Relaxed structures from a DFT study of the ligand transfer F* + BCl3 → Cl* + BFCl2, which hands Cl to a top Al atom (originally bonded to 3 O and 3 F; already with 2 Cl in place of as many F) on fluorinated α-Al2O3(0001), with 15.3 F per nm²

They can include metastable forms and reference structures, such as a clean host or a free molecule. Learned potentials proposed many of the starting structures, and made any amorphous part.

A slab (Al42BCl5F40O42), relaxed in r2SCAN+rVV10 with the first 28 atoms held:
130
Lattice="12.5758 0 0 -6.2879 10.891 0 0 0 25" pbc="T T F"
F 10.91 0.639 6
F 1.387 1.123 6.001
F 3.873 1.349 6.001
F 6.419 2.195 6.001
F 9.472 2.679 6
F -0.618 2.905 6
F 1.928 3.751 6
F 4.981 4.235 6
F 7.466 4.461 6
F -2.563 5.307 6
F 0.489 5.791 6
F 2.975 6.017 6
F 5.521 6.863 6
F -4.002 7.347 6
F -1.516 7.573 6
F 1.03 8.419 6.001
F 4.082 8.903 6
F 6.568 9.129 6
F -3.462 9.975 6
F -0.409 10.459 6
F 2.077 10.684 6
Al 5.391 1.038 6.824
Al 0.899 2.593 6.824
Al 8.984 4.149 6.824
Al 4.492 5.705 6.824
Al 0.001 7.261 6.824
Al -4.491 8.817 6.824
Al 3.594 10.373 6.824
Al 6.287 3.631 7.148
Al 0.9 9.854 7.149
Al 2.695 0.518 7.156
Al 10.783 2.073 7.158
Al 1.795 5.185 7.153
Al -2.694 6.743 7.15
Al 5.39 8.299 7.155
O 4.281 0.075 8.061
O 6.781 0.561 8.057
O 9.614 0.925 8.071
O -0.208 1.624 8.094
O 2.279 2.101 8.079
O 5.11 2.48 8.06
O 7.871 3.191 8.059
O 10.372 3.667 8.063
O 0.62 4.029 8.067
O 3.378 4.739 8.064
O 5.877 5.222 8.061
O 8.702 5.595 8.061
O -1.108 6.3 8.055
O 1.389 6.778 8.06
O 4.213 7.146 8.06
O 6.973 7.861 8.067
O -3.104 8.338 8.065
O -0.273 8.701 8.054
O 2.484 9.415 8.059
O 4.983 9.898 8.083
O -4.767 10.262 8.083
Al 8.087 1.56 8.871
Al 3.59 3.106 8.879
Al -0.897 4.672 8.872
Al 7.18 6.227 8.876
Al 2.694 7.783 8.872
Al -1.787 9.332 8.871
Al -6.283 10.882 8.92
Al 5.392 1.034 9.415
Al 8.979 4.16 9.416
Al 4.482 5.702 9.417
Al 0.004 7.257 9.414
Al -4.485 8.824 9.435
Al 3.6 10.379 9.436
Al 0.891 2.574 9.455
O 8.36 0.118 10.23
O 3.876 1.677 10.228
O 6.685 2.043 10.232
O 9.174 2.522 10.222
O 4.7 4.077 10.236
O 7.462 4.786 10.235
O -2.286 5.172 10.21
O 0.211 5.625 10.227
O 2.961 6.328 10.232
O 5.796 6.698 10.224
O 8.296 7.195 10.247
O -1.514 7.892 10.221
O 1.309 8.259 10.225
O 3.798 8.727 10.221
O -3.164 9.82 10.248
O -0.661 10.284 10.206
O 11.191 0.503 10.303
O 1.12 0.935 10.331
O -0.634 3.222 10.26
O 2.197 3.586 10.252
O 6.557 9.442 10.258
Al 5.367 8.267 11.145
Al 0.912 9.852 11.142
Al 2.755 0.52 11.182
Al 10.722 2.113 11.174
Al 6.283 3.638 11.153
Al 1.786 5.187 11.16
Al -2.689 6.75 11.151
Al 8.043 1.559 11.462
Al 3.599 3.127 11.474
Al -0.913 4.683 11.463
Al 7.19 6.219 11.472
Al 2.68 7.772 11.465
Al -1.755 9.33 11.459
Al 6.26 10.842 11.554
F -2.079 3.621 12.241
F -2.108 10.862 12.245
F 7.034 0.392 12.292
F 9.537 1.259 12.306
F 2.621 1.952 12.328
F 5.111 2.811 12.306
F 7.584 3.031 12.299
F 0.594 4.384 12.314
F 3.096 4.588 12.31
F 6.154 5.068 12.299
F 8.706 5.924 12.305
F -1.374 6.153 12.292
F 1.644 6.629 12.297
F 4.186 7.412 12.29
F 6.648 7.653 12.315
F -2.755 8.169 12.313
F -0.245 8.996 12.286
F 2.225 9.257 12.285
F 5.127 9.679 12.265
Cl -0.398 1.631 12.923
Cl -4.653 10.218 12.869
Cl 4.712 5.712 15.212
B 4.356 7.411 15.304
Cl 2.7 7.953 15.297
Cl 5.647 8.57 15.422

A slab (Al42BCl5F40O42), relaxed in r2SCAN+rVV10 with the first 28 atoms held:
130
Lattice="12.5758 0 0 -6.2879 10.891 0 0 0 25" pbc="T T F"
F 10.91 0.639 6
F 1.387 1.123 6.001
F 3.873 1.349 6.001
F 6.419 2.195 6.001
F 9.472 2.679 6
F -0.618 2.905 6
F 1.928 3.751 6
F 4.981 4.235 6
F 7.466 4.461 6
F -2.563 5.307 6
F 0.489 5.791 6
F 2.975 6.017 6
F 5.521 6.863 6
F -4.002 7.347 6
F -1.516 7.573 6
F 1.03 8.419 6.001
F 4.082 8.903 6
F 6.568 9.129 6
F -3.462 9.975 6
F -0.409 10.459 6
F 2.077 10.684 6
Al 5.391 1.038 6.824
Al 0.899 2.593 6.824
Al 8.984 4.149 6.824
Al 4.492 5.705 6.824
Al 0.001 7.261 6.824
Al -4.491 8.817 6.824
Al 3.594 10.373 6.824
Al 6.288 3.631 7.148
Al -2.694 6.744 7.15
Al 0.901 9.854 7.149
Al 2.695 0.517 7.156
Al 10.782 2.073 7.157
Al 1.795 5.185 7.153
Al 5.39 8.299 7.156
O 4.281 0.075 8.061
O 6.782 0.56 8.058
O 9.614 0.925 8.072
O -0.208 1.624 8.094
O 2.279 2.101 8.078
O 5.111 2.48 8.059
O 7.871 3.191 8.06
O 10.372 3.667 8.062
O 0.62 4.029 8.067
O 3.378 4.739 8.063
O 5.878 5.222 8.061
O 8.701 5.595 8.061
O -1.108 6.3 8.055
O 1.389 6.779 8.06
O 4.213 7.145 8.06
O 6.973 7.861 8.067
O -3.104 8.338 8.064
O -0.273 8.701 8.054
O 2.484 9.415 8.06
O 4.983 9.898 8.083
O -4.767 10.262 8.083
Al 8.088 1.56 8.872
Al 3.591 3.105 8.877
Al -0.898 4.672 8.872
Al 7.18 6.228 8.876
Al 2.695 7.783 8.872
Al -1.787 9.332 8.871
Al -6.283 10.882 8.921
Al 5.392 1.033 9.415
Al 8.979 4.159 9.416
Al 4.483 5.702 9.417
Al 0.004 7.258 9.413
Al -4.486 8.825 9.436
Al 3.6 10.379 9.437
Al 0.89 2.573 9.453
O 8.36 0.118 10.231
O 3.876 1.676 10.227
O 6.685 2.043 10.232
O 9.174 2.522 10.223
O 2.197 3.585 10.248
O 4.7 4.076 10.235
O 7.462 4.785 10.236
O -2.286 5.172 10.208
O 0.212 5.625 10.225
O 2.961 6.328 10.23
O 5.796 6.697 10.226
O 8.295 7.195 10.247
O -1.514 7.892 10.219
O 1.309 8.258 10.227
O 3.798 8.727 10.221
O -3.165 9.82 10.247
O -0.661 10.283 10.206
O 11.191 0.503 10.304
O 1.12 0.935 10.329
O -0.634 3.223 10.26
O 6.556 9.442 10.259
Al -2.69 6.751 11.147
Al 0.912 9.851 11.143
Al 2.754 0.519 11.181
Al 10.723 2.114 11.175
Al 6.282 3.638 11.153
Al 1.788 5.185 11.152
Al 5.366 8.265 11.152
Al 8.043 1.559 11.462
Al 3.6 3.125 11.471
Al -0.912 4.683 11.462
Al 7.189 6.219 11.473
Al 2.684 7.772 11.465
Al -1.756 9.33 11.459
Al 6.26 10.842 11.555
F -2.079 3.625 12.242
F -2.107 10.863 12.244
F 7.035 0.391 12.294
F 9.537 1.261 12.307
F 2.621 1.953 12.326
F 5.11 2.81 12.305
F 7.583 3.03 12.301
F 0.598 4.387 12.312
F 3.1 4.59 12.3
F 6.154 5.067 12.303
F 8.708 5.923 12.304
F -1.371 6.158 12.282
F 1.643 6.628 12.298
F 4.185 7.411 12.289
F 6.65 7.653 12.318
F -2.756 8.169 12.311
F -0.245 8.994 12.285
F 2.226 9.255 12.288
F 5.13 9.68 12.271
Cl -0.396 1.636 12.921
Cl -4.652 10.221 12.869
B 1.099 6.361 15.344
Cl 1.364 8.079 15.287
Cl 2.455 5.273 15.4
Cl -0.523 5.729 15.357

A slab (Al42Cl3F39O42), relaxed in r2SCAN+rVV10 with the first 28 atoms held:
126
Lattice="12.5758 0 0 -6.2879 10.891 0 0 0 25" pbc="T T F"
F 10.91 0.639 6
F 1.387 1.123 6.001
F 3.873 1.349 6.001
F 6.419 2.195 6.001
F 9.472 2.679 6
F -0.618 2.905 6
F 1.928 3.751 6
F 4.981 4.235 6
F 7.466 4.461 6
F -2.563 5.307 6
F 0.489 5.791 6
F 2.975 6.017 6
F 5.521 6.863 6
F -4.002 7.347 6
F -1.516 7.573 6
F 1.03 8.419 6.001
F 4.082 8.903 6
F 6.568 9.129 6
F -3.462 9.975 6
F -0.409 10.459 6
F 2.077 10.684 6
Al 5.391 1.038 6.824
Al 0.899 2.593 6.824
Al 8.984 4.149 6.824
Al 4.492 5.705 6.824
Al 0.001 7.261 6.824
Al -4.491 8.817 6.824
Al 3.594 10.373 6.824
Al 6.29 3.631 7.145
Al 1.798 5.188 7.146
Al -2.696 6.742 7.148
Al 0.897 9.852 7.146
Al 2.671 0.51 7.161
Al 10.799 2.058 7.163
Al 5.396 8.322 7.163
O 9.574 0.932 8.044
O 2.311 2.135 8.042
O 6.979 7.826 8.046
O 4.278 0.078 8.07
O 6.769 0.551 8.072
O -0.203 1.637 8.09
O 5.124 2.484 8.061
O 7.876 3.188 8.076
O 10.373 3.658 8.084
O 0.631 4.05 8.061
O 3.384 4.756 8.068
O 5.881 5.214 8.063
O 8.716 5.58 8.067
O -1.109 6.301 8.07
O 1.389 6.783 8.072
O 4.214 7.149 8.072
O -3.099 8.322 8.06
O -0.281 8.707 8.073
O 2.464 9.415 8.066
O 4.97 9.901 8.085
O -4.776 10.247 8.083
Al 8.078 1.552 8.864
Al 3.606 3.124 8.866
Al -0.885 4.669 8.871
Al 7.195 6.208 8.868
Al 2.693 7.79 8.875
Al -1.813 9.33 8.871
Al 12.57 -0.001 9.131
Al 5.397 1.04 9.405
Al 0.933 2.584 9.396
Al 8.988 4.137 9.432
Al 4.484 5.701 9.41
Al -0.004 7.267 9.431
Al -4.523 8.81 9.403
Al 3.586 10.393 9.4
O 11.101 0.496 10.217
O 1.163 1.004 10.203
O 3.896 1.69 10.218
O 6.691 2.052 10.234
O -0.573 3.231 10.236
O 2.22 3.618 10.236
O 4.706 4.082 10.243
O 7.47 4.772 10.249
O 5.8 6.676 10.224
O 8.301 7.167 10.233
O 3.802 8.766 10.229
O 6.569 9.39 10.223
O -3.211 9.811 10.222
O 8.336 0.12 10.258
O 9.207 2.495 10.289
O -2.278 5.13 10.253
O 0.219 5.641 10.257
O 2.995 6.361 10.269
O -1.528 7.894 10.253
O 1.296 8.27 10.256
O -0.726 10.315 10.268
Al 2.669 0.572 10.98
Al 10.875 2.032 11.009
Al 5.44 8.295 10.99
Al 6.279 3.649 11.162
Al 1.809 5.206 11.171
Al -2.7 6.726 11.159
Al 0.855 9.858 11.165
Al 8.039 1.563 11.452
Al 3.581 3.114 11.471
Al -0.891 4.653 11.477
Al 7.185 6.243 11.477
Al 2.717 7.825 11.481
Al -1.861 9.341 11.477
F 7.018 0.424 12.315
F 2.537 1.918 12.257
F 5.097 2.8 12.307
F 7.589 3.021 12.317
F -1.89 3.4 12.258
F 0.622 4.373 12.324
F 3.106 4.571 12.327
F 6.151 5.089 12.311
F 8.686 5.909 12.32
F -1.407 6.099 12.329
F 1.728 6.648 12.337
F 4.283 7.726 12.314
F 6.679 7.754 12.265
F -2.853 8.155 12.311
F -0.348 9.071 12.336
F 2.166 9.279 12.309
F -2.569 10.738 12.319
F 9.508 1.168 12.495
Cl -0.289 1.16 12.971
Al 10.431 0.954 14.094
Cl 3.913 9.904 14.797
Cl 9.855 2.547 15.29
